Relaxed structures from a DFT study of the gas-phase oxidative addition Ru(chd)(CO)2 + SiH2Cl2 → RuH(SiHCl2)(chd)(CO)2; chd: 1,3-cyclohexadiene

They can include metastable forms and fragments. Learned potentials proposed many of the starting structures.

A free molecule (8 C, 2 Cl, 10 H, 2 O, 1 Ru and 1 Si atoms, singlet), relaxed in ωB97X-D3(BJ):
24
pbc="F F F"
Ru 0.587 -0.621 0.109
C -1.438 -0.036 -0.371
H -2.192 -0.766 -0.678
C -1.18 0.219 1.018
H -1.685 -0.36 1.795
C -0.118 1.131 1.275
H 0.211 1.217 2.316
C 0.029 2.392 0.437
H -0.673 3.152 0.822
H 1.037 2.808 0.584
C -0.237 2.109 -1.052
H -1.071 2.729 -1.425
H 0.638 2.377 -1.664
C -0.576 0.643 -1.282
H -0.643 0.332 -2.329
C 2.258 0.271 -0.349
O 3.224 0.782 -0.665
C 1.273 -1.579 1.613
O 1.665 -2.103 2.548
Cl 0.956 -4.332 -0.332
Si -0.327 -2.717 -0.436
H -1 -2.822 -1.75
Cl -1.845 -3.225 0.906
H 1.105 -1.601 -1.092

The reactants' complex (8 C, 2 Cl, 10 H, 2 O, 1 Ru and 1 Si atoms, singlet), relaxed in ωB97X-D3(BJ):
24
pbc="F F F"
Ru 0.352 -0.798 -0.208
C 0.893 -0.579 1.87
H 1.34 -1.376 2.469
C -0.506 -0.406 1.766
H -1.193 -1.13 2.217
C -0.949 0.613 0.86
H -2.026 0.635 0.658
C -0.26 1.973 0.89
H -0.52 2.528 -0.025
H -0.653 2.568 1.733
C 1.266 1.803 1.007
H 1.651 2.278 1.927
H 1.778 2.296 0.166
C 1.64 0.325 1.008
H 2.717 0.136 0.938
C 1.717 -2.031 -0.706
O 2.574 -2.736 -0.988
C 0.491 0.295 -1.734
O 0.668 1.088 -2.549
Cl -3.791 -2.25 -3.07
Si -2.114 -1.344 -2.324
H -2.483 0.007 -1.889
H -1.057 -1.438 -3.338
Cl -1.539 -2.457 -0.678
